Relaxed structures: R-3m RbDyS2(0001) on Cmcm Ta3N5(001)

6 cells of RbDyS2(0001) on 4 of Ta3N5(001), with [11-20] along [100]; the film is strained by −2.5% and −4.1% in the plane and +2.2% along its normal. The learned potential PET-MAD placed the film on the substrate, for up to three pairs of terminations. DFT then relaxed up to 6 Å on each side of the interface, with the rest of the substrate held and the rest of the film rigid, and the same atoms of each slab alone.

The interface (18 Dy, 100 N, 18 Rb, 36 S and 60 Ta atoms), relaxed in r2SCAN+rVV10:
232
Lattice="3.874 0 0 0 20.4808 0 0 0 64" pbc="T T F"
N 1.934 2.02 6.959
N 3.871 7.14 6.959
N 1.934 12.26 6.959
N 3.871 17.38 6.959
Ta 3.871 1.461 7.225
Ta 1.934 6.581 7.225
Ta 3.871 11.702 7.225
Ta 1.934 16.822 7.225
N 1.935 4.817 7.682
N 3.872 9.937 7.682
N 1.935 15.057 7.682
N 3.872 20.177 7.682
Ta 1.936 3.241 8.785
Ta 3.873 8.361 8.785
Ta 1.936 13.481 8.785
Ta 3.873 18.601 8.785
N 3.873 2.507 8.894
N 1.936 7.627 8.894
N 3.873 12.748 8.894
N 1.936 17.868 8.894
N 1.939 4.658 10.293
N 0.002 9.778 10.293
N 1.939 14.898 10.293
N 0.002 20.018 10.293
N 1.937 1.987 10.696
N 3.873 7.107 10.696
N 1.937 12.227 10.696
N 3.873 17.347 10.696
Ta 0.002 1.381 10.894
Ta 1.94 6.501 10.894
Ta 0.002 11.621 10.894
Ta 1.94 16.741 10.894
Ta 1.937 3.752 12.106
Ta 0 8.872 12.106
Ta 1.937 13.992 12.106
Ta 0 19.112 12.106
N 0 3.158 12.246
N 1.937 8.278 12.246
N 0 13.398 12.246
N 1.937 18.518 12.246
N 0 0.482 12.714
N 1.937 5.602 12.714
N 0 10.722 12.714
N 1.937 15.842 12.714
Ta 0 2.016 14.058
N 1.937 2.694 14.058
Ta 1.937 7.136 14.058
N 0 7.814 14.058
Ta 0 12.257 14.058
N 1.937 12.934 14.058
Ta 1.937 17.377 14.058
N 0 18.054 14.058
N 0 0.482 15.402
N 1.937 5.602 15.402
N 0 10.722 15.402
N 1.937 15.842 15.402
N 0 3.158 15.869
N 1.937 8.278 15.869
N 0 13.398 15.869
N 1.937 18.518 15.869
Ta 1.937 3.752 16.009
Ta 0 8.872 16.009
Ta 1.937 13.992 16.009
Ta 0 19.112 16.009
Ta 0 1.369 17.242
Ta 1.937 6.489 17.242
Ta 0 11.609 17.242
Ta 1.937 16.729 17.242
N 1.937 1.963 17.382
N 0 7.083 17.382
N 1.937 12.203 17.382
N 0 17.323 17.382
N 1.937 4.639 17.85
N 0 9.759 17.85
N 1.937 14.879 17.85
N 0 19.999 17.85
N 0 2.426 19.194
Ta 1.937 3.104 19.194
N 1.937 7.547 19.194
Ta 0 8.224 19.194
N 0 12.667 19.194
Ta 1.937 13.344 19.194
N 1.937 17.787 19.194
Ta 0 18.464 19.194
N 1.937 4.639 20.538
N 0 9.759 20.538
N 1.937 14.879 20.538
N 0 19.999 20.538
N 1.937 1.963 21.005
N 0 7.083 21.005
N 1.937 12.203 21.005
N 0 17.323 21.005
Ta 0 1.369 21.145
Ta 1.937 6.489 21.145
Ta 0 11.609 21.145
Ta 1.937 16.729 21.145
Ta 1.937 3.752 22.378
Ta 0 8.872 22.378
Ta 1.937 13.992 22.378
Ta 0 19.112 22.378
N 0 3.158 22.518
N 1.937 8.278 22.518
N 0 13.398 22.518
N 1.937 18.518 22.518
N 0 0.482 22.986
N 1.937 5.602 22.986
N 0 10.722 22.986
N 1.937 15.842 22.986
Ta 0 2.016 24.33
N 1.937 2.694 24.33
Ta 1.937 7.136 24.33
N 0 7.814 24.33
Ta 0 12.257 24.33
N 1.937 12.934 24.33
Ta 1.937 17.377 24.33
N 0 18.054 24.33
N 0 0.482 25.674
N 1.937 5.602 25.674
N 0 10.722 25.674
N 1.937 15.842 25.674
N 0 3.158 26.141
N 1.937 8.278 26.141
N 0 13.398 26.141
N 1.937 18.518 26.141
Ta 1.937 3.752 26.281
Ta 0 8.872 26.281
Ta 1.937 13.992 26.281
Ta 0 19.112 26.281
Ta 0 1.401 27.486
Ta 1.937 6.522 27.487
Ta 0 11.636 27.477
Ta 1.937 16.758 27.476
N 1.937 1.982 27.706
N 0 7.099 27.699
N 1.937 12.215 27.675
N 0 17.34 27.687
N 1.938 4.659 28.11
N 0 9.778 28.102
N 1.938 14.898 28.087
N 0 20.022 28.098
N 0.001 2.511 29.539
N 1.937 7.634 29.52
N 0.001 12.743 29.474
N 1.937 17.87 29.494
Ta 1.938 3.296 29.604
Ta 0 8.416 29.604
Ta 1.938 13.504 29.555
Ta 3.874 18.639 29.576
N 1.936 15.015 30.729
N 1.937 4.798 30.811
N 0.001 9.925 30.798
N 0.001 20.144 30.767
Ta 1.936 16.797 31.139
Ta 0.001 1.45 31.198
Ta 1.937 6.608 31.193
Ta 0.001 11.738 31.151
N 3.874 7.133 31.432
N 1.938 12.237 31.414
N 3.873 17.332 31.421
N 1.938 1.991 31.469
Rb 1.996 3.864 34.148
Rb 1.989 10.501 34.24
Rb 2.003 17.757 34.325
S 0.06 2.728 36.321
S 1.996 6.164 36.306
S 1.997 12.936 36.331
S 0.062 16.422 36.349
S 0.057 9.53 36.388
S 1.998 19.833 36.423
Dy 0.059 5.021 37.828
Dy 1.998 15.209 37.817
Dy 1.997 1.602 37.871
Dy 1.995 8.384 37.883
Dy 0.06 11.837 37.868
Dy 0.061 18.672 37.931
S 0.06 0.474 39.425
S 1.996 3.874 39.382
S 0.058 7.25 39.41
S 1.997 10.664 39.41
S 0.061 14.103 39.385
S 1.998 17.477 39.418
Rb 0.06 2.696 41.757
Rb 1.997 6.11 41.757
Rb 0.06 9.523 41.757
Rb 1.997 12.937 41.757
Rb 0.06 16.35 41.757
Rb 1.997 19.764 41.757
S 1.997 1.563 44.122
S 0.06 4.976 44.122
S 1.997 8.39 44.122
S 0.06 11.803 44.122
S 1.997 15.217 44.122
S 0.06 18.63 44.122
Dy 0.06 0.421 45.648
Dy 1.997 3.835 45.648
Dy 0.06 7.248 45.648
Dy 1.997 10.662 45.648
Dy 0.06 14.075 45.648
Dy 1.997 17.489 45.648
S 0.06 2.692 47.175
S 1.997 6.105 47.175
S 0.06 9.519 47.175
S 1.997 12.932 47.175
S 0.06 16.346 47.175
S 1.997 19.759 47.175
Rb 1.997 1.559 49.536
Rb 0.06 4.972 49.536
Rb 1.997 8.386 49.536
Rb 0.06 11.799 49.536
Rb 1.997 15.213 49.536
Rb 0.06 18.626 49.536
S 0.058 0.396 51.869
S 1.996 3.832 51.872
S 0.058 7.223 51.869
S 1.996 10.659 51.872
S 0.058 14.05 51.869
S 1.996 17.486 51.872
Dy 0.057 2.656 53.399
Dy 1.994 6.101 53.422
Dy 0.057 9.483 53.399
Dy 1.994 12.928 53.422
Dy 0.057 16.31 53.399
Dy 1.994 19.755 53.422
S 1.998 1.523 54.928
S 0.059 4.944 54.939
S 1.998 8.35 54.928
S 0.059 11.771 54.939
S 1.998 15.177 54.928
S 0.059 18.598 54.939
Rb 1.998 3.769 57.021
Rb 1.998 10.596 57.021
Rb 1.998 17.423 57.021

The strained slab of R-3m RbDyS2(0001) alone (18 Dy, 18 Rb and 36 S atoms), relaxed in r2SCAN+rVV10:
72
Lattice="3.874 0 0 0 20.4808 0 0 0 35.84" pbc="T T F"
Rb 1.999 3.914 6.593
Rb 2 10.74 6.592
Rb 2 17.569 6.592
S 0.062 2.74 8.62
S 1.999 6.166 8.625
S 0.063 9.567 8.62
S 2 12.993 8.625
S 0.063 16.394 8.619
S 2 19.82 8.625
Dy 1.999 1.579 10.141
Dy 2 8.406 10.141
Dy 2 15.232 10.14
Dy 0.062 5.029 10.161
Dy 0.063 11.856 10.161
Dy 0.062 18.683 10.161
S 0.062 0.461 11.678
S 1.999 3.854 11.673
S 0.062 7.288 11.678
S 2 10.681 11.673
S 0.063 14.115 11.677
S 2 17.507 11.673
Rb 0.063 2.709 14.033
Rb 2 6.122 14.033
Rb 0.063 9.536 14.033
Rb 2 12.949 14.033
Rb 0.063 16.362 14.033
Rb 2 19.776 14.033
S 2 1.575 16.398
S 0.062 4.989 16.398
S 2 8.402 16.398
S 0.062 11.815 16.398
S 2 15.229 16.398
S 0.062 18.642 16.398
Dy 0.063 0.433 17.924
Dy 2 3.847 17.924
Dy 0.063 7.26 17.924
Dy 2 10.674 17.924
Dy 0.063 14.087 17.924
Dy 2 17.501 17.924
S 0.063 2.704 19.451
S 2 6.117 19.451
S 0.063 9.531 19.451
S 2 12.944 19.451
S 0.063 16.358 19.451
S 2 19.771 19.451
Rb 2 1.571 21.812
Rb 0.063 4.984 21.812
Rb 2 8.398 21.812
Rb 0.063 11.811 21.812
Rb 2 15.225 21.812
Rb 0.063 18.638 21.812
S 0.061 0.408 24.145
S 1.998 3.844 24.148
S 0.061 7.235 24.145
S 1.998 10.671 24.148
S 0.061 14.062 24.145
S 1.998 17.498 24.148
Dy 0.06 2.668 25.675
Dy 1.997 6.113 25.698
Dy 0.06 9.495 25.675
Dy 1.997 12.94 25.698
Dy 0.06 16.322 25.675
Dy 1.997 19.767 25.698
S 2.001 1.535 27.204
S 0.062 4.957 27.215
S 2.001 8.362 27.204
S 0.062 11.783 27.215
S 2.001 15.189 27.204
S 0.062 18.61 27.215
Rb 2.001 3.782 29.297
Rb 2.001 10.608 29.297
Rb 2.001 17.436 29.297
